Relaxed structures: Pbcn V2C(010) on Fddd TiGe2(010)

2 cells of V2C(010) on 2 of TiGe2(010), with [001] along [100]; the film is strained by +0.4% and −3.0% in the plane and +1.1% along its normal. The learned potential PET-MAD placed the film on the substrate, for up to three pairs of terminations. DFT then relaxed up to 6 Å on each side of the interface, with the rest of the substrate held and the rest of the film rigid, and the same atoms of each slab alone.

The interface (20 C, 24 Ge, 12 Ti and 40 V atoms), relaxed in r2SCAN+rVV10:
96
Lattice="5.0156 0 0 0 8.7395 0 0 0 40.32" pbc="T T F"
Ge 3.773 2.191 7.03
Ge 1.266 6.561 7.03
Ti 0.006 0.001 7.744
Ti 2.514 4.371 7.744
Ge 1.263 2.184 8.241
Ge 3.771 6.554 8.241
Ge 0.004 4.365 8.851
Ge 2.512 8.735 8.851
Ti 3.761 2.184 9.799
Ti 1.254 6.554 9.799
Ge 0.002 0 10.471
Ge 2.51 4.37 10.471
Ge 1.252 2.185 11.112
Ge 3.759 6.555 11.112
Ti 2.507 0.002 11.837
Ti 0 4.372 11.837
Ge 3.762 2.185 12.57
Ge 1.254 6.555 12.57
Ge 0 0 13.3
Ge 2.508 4.37 13.3
Ti 1.248 2.18 14.034
Ti 3.76 6.562 14.015
Ge 2.525 0.013 14.747
Ge 5.002 4.36 14.697
Ge 1.248 6.588 15.399
Ge 3.719 2.168 15.583
Ti 0.026 0.032 16.124
Ti 2.516 4.412 16.162
Ge 3.756 6.534 16.706
Ge 1.209 2.317 16.758
Ge 5.008 4.4 17.706
Ti 1.234 6.678 18.09
Ge 1.444 0.572 18.431
Ti 3.945 2.112 18.55
Ge 3.608 8.008 18.606
Ge 2.462 4.448 19.074
C 3.496 1.207 20.389
V 1.852 2.263 20.382
V 0.126 4.456 20.366
C 3.567 5.559 20.446
V 0.072 0.042 20.457
V 2.022 6.751 20.495
V 4.408 2.386 21.715
V 4.465 6.724 21.746
V 2.636 0.096 21.805
C 0.983 1.201 21.795
V 2.617 4.399 21.783
C 1.03 5.565 21.768
V 0.147 0.152 23.314
V 1.885 2.244 23.309
C 3.529 3.374 23.256
V 0.157 4.511 23.296
V 1.896 6.593 23.32
C 3.532 7.737 23.256
V 4.394 2.242 24.646
V 4.404 6.61 24.65
V 2.659 0.136 24.655
C 1.019 3.376 24.698
V 2.663 4.506 24.655
C 1.024 7.745 24.7
V 0.136 0.059 26.194
C 3.531 1.189 26.157
V 1.911 2.321 26.194
V 0.136 4.428 26.194
C 3.531 5.559 26.157
V 1.911 6.69 26.194
V 2.643 0.058 27.554
C 1.023 1.19 27.594
V 4.419 2.319 27.558
V 2.643 4.428 27.554
C 1.023 5.559 27.594
V 4.419 6.688 27.558
C 3.531 3.373 29.04
C 3.531 7.742 29.04
V 0.141 0.136 29.088
V 1.905 2.241 29.088
V 0.141 4.505 29.088
V 1.905 6.611 29.088
V 2.644 0.146 30.435
V 4.417 2.228 30.431
V 2.644 4.516 30.435
V 4.417 6.598 30.431
C 1.022 3.371 30.471
C 1.022 7.741 30.471
C 3.532 1.185 31.933
C 3.532 5.555 31.933
V 1.931 2.382 32.001
V 0.117 4.36 32.002
V 1.931 6.751 32.001
V 0.117 8.73 32.002
V 2.59 0.085 33.251
V 4.472 2.284 33.252
V 2.59 4.455 33.251
V 4.472 6.654 33.252
C 1.024 1.186 33.36
C 1.024 5.556 33.36

The strained slab of Pbcn V2C(010) alone (20 C and 40 V atoms), relaxed in r2SCAN+rVV10:
60
Lattice="5.0156 0 0 0 8.7395 0 0 0 26.88" pbc="T T F"
V 0.092 0.122 7.037
C 3.527 1.208 7.006
V 1.947 2.294 7.037
V 0.092 4.492 7.037
C 3.527 5.577 7.006
V 1.947 6.663 7.036
V 2.612 0.019 8.299
V 4.443 2.397 8.299
V 2.612 4.388 8.299
V 4.443 6.767 8.299
C 1.02 1.208 8.356
C 1.02 5.578 8.356
C 3.528 3.393 9.829
C 3.528 7.763 9.829
V 0.15 0.156 9.865
V 1.89 2.26 9.866
V 0.15 4.526 9.865
V 1.89 6.629 9.866
V 2.658 0.155 11.213
V 4.398 2.261 11.213
V 2.658 4.525 11.213
V 4.398 6.631 11.213
C 1.02 3.393 11.266
C 1.02 7.763 11.266
C 3.528 1.208 12.721
C 3.528 5.578 12.721
V 0.133 0.077 12.758
V 1.908 2.339 12.758
V 0.133 4.447 12.758
V 1.908 6.709 12.758
V 2.64 0.077 14.118
V 4.417 2.337 14.122
V 2.64 4.447 14.118
V 4.417 6.707 14.122
C 1.02 1.208 14.158
C 1.02 5.578 14.158
C 3.528 3.391 15.604
C 3.528 7.761 15.604
V 0.138 0.154 15.652
V 1.902 2.26 15.652
V 0.138 4.524 15.652
V 1.902 6.629 15.652
V 2.641 0.165 16.999
V 4.414 2.247 16.995
C 1.019 3.39 17.035
V 2.641 4.535 16.999
V 4.414 6.617 16.995
C 1.019 7.76 17.035
C 3.53 1.204 18.497
C 3.53 5.574 18.497
V 0.114 0.009 18.565
V 1.928 2.4 18.564
V 0.114 4.379 18.565
V 1.928 6.77 18.564
V 2.588 0.104 19.814
V 4.469 2.303 19.816
V 2.588 4.474 19.814
V 4.469 6.672 19.816
C 1.021 1.205 19.924
C 1.021 5.574 19.924

The interface (20 C, 24 Ge, 12 Ti and 40 V atoms), relaxed in r2SCAN+rVV10:
96
Lattice="5.0156 0 0 0 8.7395 0 0 0 40.32" pbc="T T F"
Ge 3.773 2.191 6.963
Ge 1.266 6.561 6.963
Ti 0.006 0.001 7.678
Ti 2.514 4.371 7.678
Ge 1.263 2.184 8.174
Ge 3.771 6.554 8.174
Ge 0.004 4.365 8.785
Ge 2.512 8.735 8.785
Ti 3.761 2.184 9.732
Ti 1.254 6.554 9.732
Ge 0.002 0 10.405
Ge 2.51 4.37 10.405
Ge 1.252 2.185 11.046
Ge 3.759 6.555 11.046
Ti 2.507 0.002 11.77
Ti 0 4.372 11.77
Ge 3.762 2.185 12.504
Ge 1.254 6.555 12.504
Ge 0 0 13.233
Ge 2.508 4.37 13.233
Ti 1.253 2.17 13.972
Ti 3.77 6.56 13.957
Ge 4.997 4.353 14.629
Ge 2.532 0.007 14.697
Ge 1.275 6.57 15.319
Ge 3.72 2.157 15.493
Ti 0.044 0.017 16.043
Ti 2.517 4.386 16.14
Ge 1.208 2.295 16.701
Ge 3.792 6.502 16.68
Ge 5.002 4.387 17.631
Ti 1.25 6.652 17.976
Ge 1.388 0.613 18.412
Ti 3.805 2.185 18.419
Ge 3.549 8.147 18.484
Ge 2.372 4.481 19.04
C 3.416 3.131 20.236
V 0.056 4.236 20.267
V 1.614 2.262 20.364
C 3.515 7.575 20.4
V 0.163 8.526 20.416
V 1.848 6.607 20.467
C 0.916 5.365 21.743
C 0.937 1.022 21.772
V 4.279 2.131 21.806
V 2.569 4.243 21.795
V 4.325 6.487 21.866
V 2.592 8.639 21.88
C 3.455 1.02 23.249
V 1.802 2.14 23.184
V 0.072 4.223 23.152
C 3.441 5.356 23.229
V 1.804 6.499 23.183
V 0.075 8.62 23.19
V 4.327 2.054 24.734
C 0.942 3.195 24.675
V 2.582 4.326 24.728
V 4.32 6.419 24.73
C 0.942 7.557 24.68
V 2.579 8.697 24.733
V 1.812 2.061 26.075
C 3.453 3.191 26.125
V 0.078 4.324 26.074
V 1.812 6.43 26.075
C 3.453 7.561 26.125
V 0.078 8.694 26.074
C 0.946 1.007 27.579
V 4.342 2.138 27.616
V 2.567 4.246 27.616
C 0.946 5.377 27.579
V 4.342 6.508 27.616
V 2.567 8.616 27.616
C 3.454 1.006 29.014
V 1.831 2.138 28.967
V 0.063 4.244 28.967
C 3.454 5.376 29.014
V 1.831 6.508 28.967
V 0.063 8.614 28.967
C 0.948 3.19 30.448
C 0.948 7.559 30.448
V 4.339 2.071 30.495
V 2.571 4.312 30.499
V 4.339 6.441 30.495
V 2.571 8.682 30.499
V 1.817 2.063 31.886
C 3.455 3.187 31.934
V 0.077 4.312 31.892
V 1.817 6.433 31.886
C 3.455 7.556 31.934
V 0.077 8.681 31.892
V 2.589 0.069 33.222
V 4.313 1.923 33.222
V 2.589 4.439 33.222
V 4.313 6.293 33.222
C 0.948 1.006 33.412
C 0.948 5.376 33.412

The strained slab of Pbcn V2C(010) alone (20 C and 40 V atoms), relaxed in r2SCAN+rVV10:
60
Lattice="5.0156 0 0 0 8.7395 0 0 0 26.88" pbc="T T F"
C 3.457 3.185 6.908
C 3.457 7.555 6.908
V 1.841 2.24 7.062
V 0.057 4.131 7.062
V 1.841 6.61 7.062
V 0.057 8.5 7.062
C 0.949 1 8.335
C 0.949 5.37 8.335
V 4.331 2.13 8.424
V 2.583 4.24 8.424
V 4.331 6.5 8.424
V 2.583 8.609 8.424
C 3.457 1 9.835
V 1.811 2.125 9.777
V 0.088 4.244 9.776
C 3.457 5.37 9.835
V 1.811 6.495 9.777
V 0.088 8.614 9.776
V 4.329 2.05 11.321
C 0.949 3.185 11.273
V 2.585 4.319 11.321
V 4.329 6.42 11.321
C 0.949 7.555 11.273
V 2.585 8.689 11.321
V 1.816 2.054 12.666
C 3.457 3.184 12.716
V 0.082 4.317 12.665
V 1.816 6.424 12.666
C 3.457 7.554 12.716
V 0.082 8.687 12.665
C 0.95 1 14.17
V 4.346 2.131 14.207
V 2.57 4.239 14.207
C 0.95 5.37 14.17
V 4.346 6.501 14.207
V 2.57 8.609 14.207
C 3.458 0.999 15.605
V 1.835 2.131 15.558
V 0.067 4.237 15.558
C 3.458 5.369 15.605
V 1.835 6.501 15.558
V 0.067 8.607 15.558
C 0.952 3.183 17.039
C 0.952 7.553 17.039
V 4.342 2.064 17.086
V 2.575 4.305 17.09
V 4.342 6.434 17.086
V 2.575 8.675 17.09
V 1.821 2.057 18.477
C 3.458 3.18 18.525
V 0.08 4.305 18.483
V 1.821 6.427 18.477
C 3.458 7.55 18.525
V 0.08 8.675 18.483
V 2.592 0.063 19.813
V 4.317 1.917 19.813
V 2.592 4.433 19.813
V 4.317 6.286 19.813
C 0.952 0.999 20.003
C 0.952 5.369 20.003
